Relaxed structures from a DFT study of Si on Al's site at the antiphase boundary on (110) in AlAs (F-43m)

They can include metastable forms and reference structures, such as a clean host or a free molecule. Learned potentials proposed many of the starting structures, and made any amorphous part.

A guest at one site (Al107As108Si, charge +1), relaxed in r2SCAN:
216
Lattice="0 11.3577 0 -12.0466 0 0 0 0 36.3408" pbc="T T T"
Al -10.039 3.056 0.903
Al -6.023 3.056 0.903
Al -2.008 3.056 0.903
As -8.031 4.473 0.89
As -4.016 4.473 0.89
As 0 4.474 0.892
Al -10.039 8.735 0.903
Al -6.023 8.736 0.903
Al -2.008 8.735 0.903
As -8.032 10.152 0.89
As -4.015 10.152 0.89
As 0 10.152 0.89
Al -8.032 0.218 2.886
Al -4.015 0.218 2.886
Al 0 0.218 2.886
As -10.039 1.634 2.924
As -6.023 1.633 2.924
As -2.008 1.634 2.924
Al -8.031 5.898 2.885
Al -4.016 5.898 2.885
Al 0 5.897 2.889
As -10.039 7.313 2.925
As -6.023 7.314 2.924
As -2.008 7.313 2.925
Al -10.039 3.078 4.924
Al -6.023 3.076 4.923
Al -2.008 3.078 4.924
As -8.031 4.481 4.879
As -4.016 4.481 4.879
As 0 4.482 4.887
Al -10.039 8.755 4.925
Al -6.023 8.756 4.924
Al -2.008 8.755 4.925
As -8.032 10.16 4.881
As -4.015 10.16 4.881
As 0 10.159 4.881
As -10.04 1.543 6.891
As -6.023 1.54 6.89
As -2.007 1.543 6.891
As -10.038 7.218 6.893
As -6.023 7.22 6.891
As -2.008 7.218 6.893
Al -8.032 0.083 6.979
Al -4.014 0.083 6.979
Al 0 0.083 6.978
Al -8.03 5.759 6.978
Al -4.017 5.759 6.978
Al 0 5.762 6.989
Al -8.027 4.17 8.958
Al -4.02 4.17 8.958
Al 0 4.173 8.976
Al -8.033 9.85 8.959
Al -4.014 9.85 8.959
Al 0 9.849 8.956
As -10.038 2.714 9.056
As -6.023 2.706 9.057
As -2.009 2.713 9.056
As -10.04 8.39 9.056
As -6.023 8.394 9.053
As -2.007 8.39 9.056
Al -10.039 1.172 11.002
Al -6.023 1.169 11.011
Al -2.008 1.172 11.002
Al -10.035 6.859 11.014
Al -6.023 6.871 11.015
Al -2.012 6.859 11.014
As -8.027 5.459 11.064
As -4.02 5.459 11.064
As 0 5.46 11.092
As -8.035 11.124 11.072
As -4.012 11.124 11.072
As 0 11.126 11.067
As -10.031 2.622 13.012
As -6.024 2.621 13.017
As -2.016 2.622 13.012
Al -8.024 4.043 13.044
Al -4.023 4.043 13.044
As -10.047 8.286 13.039
As -6.024 8.317 13.031
As -2 8.286 13.039
Al 0 4.009 13.052
Al -8.042 9.724 13.069
Al -4.005 9.724 13.069
Al 0 9.712 13.053
Al -10.06 1.211 15.017
Al -6.024 1.215 15.035
Al -1.987 1.211 15.017
Al -6.023 6.902 15.04
As 0 5.423 15.107
As -8.021 5.464 15.051
As -4.026 5.464 15.051
Al -10.017 6.882 15.063
Al -2.03 6.881 15.063
As 0 11.137 15.057
As -8.041 11.165 15.07
As -4.006 11.165 15.07
As -6.024 2.624 17.06
As -10.088 2.664 17.06
As -1.959 2.664 17.06
Si 0 4.049 17.06
Al -8.02 4.081 17.06
Al -4.027 4.08 17.06
As -10.037 8.31 17.06
As -6.024 8.314 17.06
As -2.01 8.31 17.06
Al -8.029 9.738 17.06
Al -4.018 9.737 17.06
Al 0 9.726 17.06
As 0 5.423 19.013
As -8.041 11.165 19.049
As -4.006 11.165 19.049
Al -10.06 1.211 19.102
Al -6.024 1.215 19.085
Al -1.987 1.211 19.103
As -8.021 5.464 19.069
As -4.026 5.464 19.069
Al -10.017 6.882 19.056
Al -6.024 6.902 19.079
Al -2.03 6.881 19.056
As 0 11.137 19.062
As -10.031 2.622 21.108
As -6.024 2.621 21.103
As -2.016 2.622 21.108
Al -8.024 4.043 21.075
Al -4.023 4.043 21.075
Al 0 4.008 21.068
As -10.047 8.286 21.081
As -6.024 8.317 21.089
As -2 8.286 21.081
Al -8.042 9.724 21.051
Al -4.005 9.724 21.05
Al 0 9.712 21.067
As 0 5.46 23.027
As -8.035 11.124 23.048
As -4.012 11.124 23.048
Al -10.039 1.172 23.118
Al -6.024 1.169 23.108
Al -2.008 1.172 23.118
As -8.027 5.459 23.056
As -4.02 5.459 23.056
Al -10.035 6.859 23.105
Al -6.023 6.871 23.105
Al -2.012 6.859 23.105
As 0 11.126 23.052
As -10.038 2.714 25.064
As -6.023 2.706 25.062
As -2.009 2.713 25.064
Al 0 4.173 25.144
As -10.04 8.39 25.063
As -6.023 8.394 25.066
As -2.007 8.39 25.063
Al -8.027 4.17 25.161
Al -4.02 4.17 25.161
Al -8.033 9.85 25.161
Al -4.014 9.85 25.161
Al 0 9.849 25.163
Al -8.032 0.083 27.14
Al -4.014 0.083 27.14
Al 0 0.084 27.141
Al -8.03 5.759 27.141
Al -4.017 5.759 27.141
Al 0 5.762 27.131
As -10.04 1.543 27.228
As -6.023 1.54 27.229
As -2.007 1.543 27.228
As -10.038 7.218 27.226
As -6.023 7.22 27.229
As -2.008 7.218 27.226
Al -10.039 3.078 29.196
Al -6.023 3.076 29.196
Al -2.008 3.078 29.196
As -8.031 4.481 29.24
As -4.016 4.481 29.24
As 0 4.482 29.232
Al -10.039 8.755 29.194
Al -6.023 8.756 29.195
Al -2.008 8.755 29.194
As -8.032 10.16 29.238
As -4.015 10.16 29.238
As 0 10.159 29.239
Al -8.032 0.218 31.234
Al -4.015 0.218 31.234
Al 0 0.218 31.234
As -10.039 1.634 31.195
As -6.023 1.633 31.196
As -2.008 1.634 31.195
Al -8.031 5.898 31.235
Al -4.016 5.898 31.235
Al 0 5.897 31.23
As -10.039 7.313 31.195
As -6.023 7.314 31.196
As -2.008 7.313 31.195
Al -10.039 3.056 33.216
Al -6.023 3.056 33.216
Al -2.008 3.056 33.216
As -8.031 4.473 33.23
As -4.016 4.473 33.23
As 0 4.474 33.228
Al -10.039 8.735 33.216
Al -6.023 8.736 33.216
Al -2.008 8.735 33.216
As -8.032 10.152 33.23
As -4.015 10.152 33.23
As 0 10.152 33.23
Al -8.032 0.216 35.23
Al -4.015 0.216 35.23
Al 0 0.216 35.23
As -10.039 1.636 35.23
As -6.023 1.635 35.23
As -2.008 1.636 35.23
Al -8.031 5.895 35.23
Al -4.016 5.895 35.23
Al 0 5.895 35.23
As -10.039 7.314 35.23
As -6.023 7.315 35.23
As -2.008 7.314 35.23
